Relaxed structures from a DFT study of an O vacancy near the interface of amorphous Al2O3 on amorphous InGa3Zn2O8

They can include metastable forms and reference structures, such as a clean host or a free molecule. Learned potentials proposed many of the starting structures, and made any amorphous part.

A periodic cell (Al104Ga60In20O315Zn40, charge +1, net moment 1 μB), relaxed in HSE06:
539
Lattice="11 11 0 -11 11 0 0 0 25.3497" pbc="T T T"
O -3.132 9.359 0.219
O 7.847 9.357 0.24
Ga -2.632 14.931 0.223
Ga -2.672 3.927 0.27
O 0.27 9.887 0.274
O 0.286 20.918 0.287
In 2.528 3.887 0.394
In 2.521 14.909 0.412
Zn 7.475 11.289 0.624
O -5.392 7.198 0.697
O 5.602 7.176 0.721
Zn -3.47 11.301 0.696
Zn -7.383 11.682 0.687
Zn 3.567 11.693 0.681
Ga -1.419 9.077 0.924
Ga -5.466 16.222 0.945
Ga 5.534 16.252 0.944
Ga -1.425 20.097 0.939
Ga 3.432 7.319 0.982
Ga 3.439 18.342 0.997
O -2.056 5.492 1.115
O 3.677 5.451 1.122
O -2.057 16.484 1.147
O 3.68 16.474 1.131
In -0.023 6.191 1.234
O 1.508 7.713 1.179
O -5.215 14.175 1.192
O 5.793 14.203 1.196
In -0.031 17.19 1.24
O 1.511 18.719 1.192
O -2.001 2.86 1.617
O -2.024 13.852 1.599
Zn -0.056 2.897 1.68
O -7.71 10.119 1.75
O 3.272 10.13 1.749
O 0.335 11.985 1.731
O -8.018 13.306 1.676
O 2.96 13.316 1.677
Zn -0.073 13.874 1.659
O 0.36 1.014 1.76
Zn -9.555 9.699 1.9
Zn 1.434 9.686 1.885
O -2.024 10.533 2.142
O 8.986 10.546 2.138
O -4.727 11.345 2.188
O 6.283 11.363 2.172
O 0.743 4.503 2.347
O -1.127 7.788 2.327
O 0.737 15.481 2.341
O -1.13 18.799 2.331
Ga -4.959 13.091 2.612
Ga 6.045 13.102 2.606
O 3.925 7.82 2.742
O -5.008 5.522 2.78
Zn -2.702 6.404 2.755
O -7.062 7.821 2.762
O -5.012 16.505 2.777
Zn -2.698 17.418 2.769
O -3.749 7.999 3.1
O 7.241 8.007 3.084
Ga -0.714 11.38 3.129
Ga 10.283 11.391 3.135
Zn -2.297 3.649 3.311
Ga -5.383 7.293 3.332
Ga 5.61 7.287 3.288
Zn -2.331 14.674 3.272
In 7.287 10.016 3.442
Ga -7.141 9.883 3.461
Ga 3.847 9.897 3.455
In -3.713 10.006 3.467
Ga -8.174 13.024 3.456
Ga 2.821 13.029 3.461
O 0.369 9.837 3.593
O 0.375 20.849 3.593
O 0.954 6.745 3.909
O -3.722 13.434 3.937
O 7.272 13.442 3.941
O -6.346 13.541 3.859
O 4.652 13.548 3.85
Zn -6.227 15.574 3.899
Zn 4.772 15.583 3.896
O 0.952 17.737 3.887
Ga -0.295 8.082 3.965
Ga -0.286 19.087 3.953
Ga 1.266 4.839 4.082
O -8.121 11.364 4.14
O 2.86 11.37 4.144
Ga 1.259 15.829 4.074
O -1.003 1.847 4.284
O -2.302 5.242 4.296
Zn 2.814 7.148 4.287
O -0.994 12.822 4.285
O -2.313 16.239 4.3
Zn 2.803 18.141 4.3
O -5.574 9.754 4.397
O 5.422 9.781 4.378
O 1.759 2.967 4.572
O 1.754 13.966 4.578
O 3.108 5.218 4.665
O 3.103 16.215 4.663
O 8.614 10.678 4.938
O -8.039 8.92 5.019
O 2.963 8.928 5.009
O -2.392 10.665 4.958
O 5.14 7.229 5.122
Zn -9.394 10.344 5.11
Zn 1.595 10.334 5.115
O -5.854 7.214 5.156
Ga -2.693 12.512 5.208
Ga 8.299 12.517 5.214
Ga -5.521 13.454 5.562
Ga 5.477 13.461 5.554
O -5.097 15.257 5.613
O 5.906 15.266 5.612
O -0.969 19.028 5.621
O -0.957 8.029 5.65
O 0.53 4.71 5.824
O 0.519 15.708 5.816
Zn -0.301 2.925 5.865
Ga 4.626 8.861 5.944
Zn -0.302 13.916 5.855
Ga -6.387 8.843 5.968
O -4.354 12.167 6.134
O 6.644 12.174 6.132
In -3.195 4.993 6.193
In -3.195 15.98 6.201
Zn 4.811 5.869 6.386
Zn 4.808 16.852 6.418
O -2.251 2.87 6.489
In 2.446 3.866 6.51
O -2.248 13.86 6.485
In 2.431 14.873 6.516
Zn -0.243 6.341 6.601
Zn -0.256 17.347 6.581
In -1.892 9.569 6.707
In 9.096 9.567 6.679
O 0.603 10.297 6.717
O -6.957 13.434 6.737
O 4.042 13.453 6.729
O 0.61 21.317 6.704
O -6.46 10.431 6.996
O 4.539 10.448 6.978
O 7.083 9.177 7.224
O -3.906 9.166 7.253
O 0.959 2.494 7.448
Ga -4.69 10.812 7.377
Ga 6.306 10.824 7.382
O 0.949 13.484 7.447
O -1.822 5.738 7.458
O 1.305 7.07 7.548
O -1.819 16.734 7.462
O 1.33 18.075 7.463
O -4.69 17.014 7.63
O 3.639 5.09 7.716
O -4.69 6 7.662
O 3.621 16.089 7.737
O -6.772 8.037 7.777
O 4.227 8.052 7.751
Ga 0.856 8.773 7.818
Zn -9.485 11.634 7.751
Zn 1.507 11.627 7.753
Ga 0.869 19.769 7.769
O -2.149 11.263 8.071
O 8.847 11.268 8.066
Ga -6.56 12.909 8.446
Ga 4.433 12.925 8.436
O -0.891 19.831 8.413
O -0.89 8.91 8.518
In -2.973 13.205 8.457
In 8.028 13.233 8.46
Ga 3.867 9.782 8.646
Zn 2.911 6.714 8.682
Ga -7.137 9.768 8.666
O -4.886 12.145 8.709
O 6.115 12.174 8.698
Zn 2.878 17.709 8.671
In -4.821 7.811 8.789
In 6.17 7.819 8.759
O -8.954 9.488 8.943
O -7.859 11.727 8.886
O 3.142 11.736 8.876
Ga -5.562 15.829 8.911
O 2.062 9.494 8.953
O -3.891 14.979 9.033
Ga 5.454 15.827 8.959
O -3.872 3.994 9.103
Ga 0.369 2.765 9.217
Zn -2.221 5.161 9.233
Ga 0.355 13.728 9.222
Zn -2.223 16.104 9.22
O -1.357 3.229 9.51
O -1.371 14.199 9.513
O 5.478 9.702 9.619
O -6.512 14.293 9.643
O 0.251 0.894 9.7
O -5.535 9.674 9.653
O 0.255 11.863 9.699
O 4.485 14.294 9.652
O 1.621 3.97 9.832
Ga -1.401 10.914 9.769
Ga 9.583 10.974 9.763
O 1.615 14.933 9.83
Ga -1.516 18.883 9.837
O 4.851 6.296 9.926
Ga -1.49 7.919 9.948
O -3.228 18.284 9.947
O -6.113 6.292 9.978
O -3.198 7.277 9.973
O -0.864 6.257 10.323
O -0.912 17.234 10.313
Zn -9.092 11.044 10.354
Zn 1.934 11.046 10.362
Zn -4.716 11.227 10.574
Zn 6.28 11.257 10.558
O -2.787 11.977 10.561
O 8.208 12.025 10.556
O 2.167 17.899 10.632
O 2.243 6.917 10.718
Ga 3.089 3.353 10.82
Ga 3.084 14.336 10.834
O -1.223 20.469 10.899
O -1.218 9.475 11.022
In 0.75 16.4 11.12
In 0.789 5.443 11.172
O -8.039 9.828 11.372
O 2.984 9.824 11.377
O -8.559 12.773 11.538
O 2.442 12.752 11.543
In -1.883 2.639 11.626
Ga 4.329 6.407 11.71
In -1.884 13.563 11.655
Zn -3.239 17.296 11.719
Zn -3.211 6.333 11.76
Ga 4.401 17.368 11.763
Ga 2.205 19.286 11.88
O -0.024 3.576 11.967
O 3.536 4.673 12.038
Ga 2.203 8.325 11.974
O -0.045 14.511 11.955
O 3.551 15.659 12.047
O -5.686 12.026 12.077
O 5.322 12.049 12.065
O -2.806 15.45 12.139
O -2.793 4.486 12.164
O -4.965 6.927 12.434
O 6.002 6.921 12.372
Zn -7.353 11.196 12.539
Zn 3.69 11.174 12.553
Ga -1.179 20.062 12.71
O -0.722 1.183 12.805
Ga 1.063 1.607 12.806
Ga 1.085 12.528 12.834
Ga -1.164 9.099 12.876
O -0.698 12.082 12.852
O -2.558 18.855 12.906
O 0.605 19.296 12.929
O 3.485 7.484 13.04
O -2.529 7.849 12.985
O 0.62 8.329 13.026
O 3.456 18.458 13.007
O 0.665 16.591 13.226
O 0.619 5.66 13.291
Ga -4.808 12.857 13.418
Ga 6.171 12.894 13.415
Ga 6.68 8.248 13.491
O -9.088 11.104 13.524
Ga -4.288 8.246 13.57
O 1.991 11.072 13.552
O -2.966 13.106 13.61
O 8.013 13.143 13.617
Al 0.042 4.074 13.682
O -4.996 14.664 13.719
O 5.982 14.699 13.686
Al 0.06 15.019 13.663
Al -3.186 4.108 13.845
Zn 4.146 4.191 13.765
O -4.446 10.038 13.81
O 6.536 10.039 13.768
Al -3.162 15.083 13.831
Zn 4.103 15.161 13.792
O 1.283 2.89 14.079
O 1.301 13.845 14.068
O 9.721 10.067 14.247
Al 0.717 18.008 14.184
Al 0.71 7.055 14.304
O -1.279 10.018 14.465
Ga 9.418 12.003 14.532
O -1.455 4.048 14.61
Ga -1.54 11.94 14.598
O -1.438 15.018 14.585
O -3.506 5.617 14.813
O -3.467 16.608 14.79
Al -7.298 7.495 14.854
Al 3.745 7.499 14.87
O 4.245 5.721 15.049
O -5.252 7.623 15.13
O 5.834 7.628 15.107
O -7.696 9.312 15.111
O 3.405 9.304 15.118
Al -9.04 10.498 15.141
O -5.464 12.369 15.13
O 5.52 12.373 15.121
O 4.189 16.716 15.059
Al 2.046 10.475 15.183
O -0.688 18.277 15.169
O 2.1 6.766 15.291
Al -4.507 10.852 15.338
Al 6.477 10.851 15.298
O 2.047 17.775 15.262
O -0.659 7.277 15.355
O 3.335 3.437 15.497
O 3.3 14.435 15.521
Al -5.127 5.797 15.647
Al -5.076 16.819 15.632
Al -1.054 19.999 15.625
Al -2.208 17.495 15.742
Al 1.444 2.514 15.842
Al -2.223 6.495 15.754
Al 1.475 13.508 15.846
O -0.455 1.905 15.867
Al 2.591 5.116 15.904
O -2.917 11.386 15.918
O 8.092 11.364 15.874
O -0.427 12.9 15.896
Al 2.535 16.122 15.898
Al -1.015 8.992 15.973
O -8.703 11.962 16.046
O -2.709 8.22 16.107
O 0.718 9.646 16.053
O 2.332 11.968 16.062
Al -6.136 13.747 16.145
O 0.855 15.268 16.108
O -2.628 19.264 16.106
O 0.576 20.692 16.107
O 0.893 4.264 16.165
Al 4.804 13.701 16.186
Al -1.143 3.562 16.403
Al -1.078 14.584 16.387
O -5.25 9.805 16.527
O 5.787 9.812 16.519
O 5.843 15.127 16.489
O -5.109 15.168 16.502
Al 6.682 8.254 16.734
Al -6.915 9.382 16.722
Al -4.369 8.224 16.755
Al 4.124 9.359 16.757
O -2.853 2.861 16.941
O -1.975 5.173 16.944
O -1.899 16.196 16.926
O 4.099 7.642 17
O -7.028 7.682 17.008
O -2.812 13.886 16.953
O -4.284 6.383 17.189
O -4.169 17.416 17.153
Al -3.636 4.405 17.37
Al -3.571 15.435 17.356
Al -2.937 12.226 17.482
Al 8.033 12.197 17.459
O 2.712 5.304 17.643
O 2.956 10.2 17.645
O -6.565 12.993 17.645
O 2.661 16.328 17.635
O -8.047 10.255 17.65
O 4.391 12.954 17.686
O 1.612 2.483 17.826
Al 1.21 9.616 17.786
O 1.629 13.531 17.816
Al 1.277 20.686 17.775
Al 2.766 12.026 17.935
Al -8.154 12.104 17.892
O -0.734 9.11 18.098
O -0.615 3.45 18.22
Al 1.236 4.347 18.22
Al 2.948 6.979 18.162
O -0.599 14.465 18.238
Al 2.849 17.998 18.166
O 1.327 19.015 18.237
O 1.484 7.955 18.256
O -4.366 11.618 18.329
O 6.617 11.616 18.332
Al 1.273 15.312 18.293
O -4.1 8.532 18.483
O 6.969 8.564 18.466
O -1.542 11.822 18.486
O 9.41 11.836 18.51
Al -0.001 1.794 18.581
O 0.184 5.742 18.554
O 0.973 11.194 18.6
Al 0.019 12.8 18.566
O -10.188 11.101 18.669
O 0.24 16.71 18.662
Al -1.459 5.069 18.943
Al -3.693 6.823 18.948
Al -3.635 17.858 18.93
Al -0.174 7.432 18.963
Al -1.426 16.037 18.982
O -3.425 4.775 19.088
O -1.943 6.868 19.088
O -3.354 15.817 19.075
O -1.875 17.915 19.057
Al -0.138 18.355 19.109
Al -5.737 12.568 19.2
Al 5.221 12.565 19.239
Al -1.437 10.255 19.34
Al -4.536 10.058 19.413
Al 6.452 10.072 19.397
Al 9.505 10.347 19.485
O 4.81 9.33 19.639
O -6.214 9.373 19.643
O -7.484 11.952 19.63
O 3.458 11.936 19.677
O 3.556 6.803 19.785
O 3.469 17.849 19.786
O 1.939 4.251 20.026
O -5.002 6.42 20.088
O 6.059 6.44 20.057
O -4.913 13.925 20.116
O 1.976 15.241 20.062
O -2.933 10.093 20.215
O 6.067 13.869 20.191
O 0.567 1.87 20.28
O 7.999 10.137 20.297
O 0.561 12.886 20.276
Al -9.968 11.126 20.546
Al 1.091 11.138 20.485
Al -4.77 15.712 20.523
Al 6.213 15.667 20.539
Al -6.022 7.845 20.628
Al 4.998 7.822 20.642
O 2.204 9.729 20.597
O -8.816 9.754 20.617
O 5.736 11.434 20.607
O -5.188 11.478 20.619
O -1.128 4.724 20.664
O 0.261 7.474 20.688
Al -7.138 10.498 20.67
Al 3.886 10.474 20.675
O -1.14 15.734 20.719
Al 3.015 5.476 20.782
O -0.459 10.305 20.77
Al 3.018 16.495 20.816
O 0.288 18.486 20.78
O -0.525 21.362 20.902
Al 1.408 3.044 21.217
Al 1.406 14.035 21.24
O 4.453 4.593 21.36
O 4.443 15.595 21.383
Al 0.139 5.807 21.535
Al 1.825 8.136 21.529
O -4.652 8.609 21.547
Al -4.329 12.825 21.476
O 6.349 8.542 21.617
Al 6.67 12.704 21.574
Al 0.157 16.794 21.627
Al 1.832 19.156 21.597
O 1.892 6.229 21.913
O -7.314 8.215 21.9
O 3.681 8.187 21.888
Al -3.286 9.567 21.875
O -3.728 4.899 22.03
Al 7.643 9.604 21.959
O -2.66 13.35 21.976
O 8.35 13.375 21.966
O -3.739 15.888 22.033
O 1.917 17.241 21.97
Al -2.055 4.232 22.101
O -8.223 13.455 22.236
Al -2.067 15.206 22.159
O -9.904 11.403 22.329
O 1.091 11.38 22.28
O 2.764 13.442 22.263
O 0.498 3.967 22.38
O 0.52 14.995 22.401
O 3.98 10.924 22.494
O -6.993 10.952 22.472
Al -0.282 10.156 22.586
Al -6.776 14.394 22.647
O -1.808 9.024 22.701
Al 4.21 14.387 22.661
Al -0.315 21.213 22.696
O -1.131 5.951 22.818
O -3.796 11.094 22.834
O 7.061 11.131 22.795
O -5.288 13.457 22.832
O -1.121 17.044 22.828
O -1.853 20.102 22.801
O 5.702 13.473 22.867
O 0.9 8.803 23.033
Al 2.554 11.817 23.045
Al -8.42 11.842 23.057
O 0.893 19.845 23.075
Al -4.355 5.779 23.437
O -5.924 6.398 23.423
O 5.071 6.376 23.44
Al -4.352 16.773 23.45
Al -1.666 7.447 23.543
Al -6.708 7.916 23.497
Al 4.29 7.902 23.484
Al -5.528 10.814 23.503
Al 5.427 10.803 23.538
Al -2.472 12.351 23.459
Al 8.757 12.75 23.584
Al -1.683 18.492 23.578
O -1.667 3.602 23.936
O -0.978 11.459 23.866
O 10.057 11.575 23.946
O -1.682 14.763 23.938
O -3.344 7.119 24.015
Al 0.107 3.986 24.057
O -5.525 9.15 24.117
Al 0.081 14.966 24.073
O -3.352 18.11 24.053
O 5.45 9.138 24.154
O -6.889 14.477 24.406
O 4.096 14.493 24.424
O 2.958 8.013 24.636
O -8.036 8.039 24.65
O -8.82 11.581 24.715
O 2.142 11.553 24.699
O -4.294 4.609 24.828
Al 1.129 8.383 24.777
Al -5.228 13.59 24.758
Al 5.747 13.594 24.764
O -4.304 15.578 24.826
Al 1.128 19.405 24.808
O -5.816 11.859 24.891
O 5.169 11.862 24.927
O -3.415 12.9 24.859
O 7.569 12.953 24.887
O 0.967 5.173 24.999
O -0.659 7.696 24.982
Al -4.343 8.198 25.047
O 0.96 16.15 25.017
O -0.664 18.727 25.015
O 0.606 2.632 25.088
Al 6.64 8.187 25.072
O 0.547 13.589 25.066
Al 0.431 11.746 25.216
Al 0.479 0.779 25.258
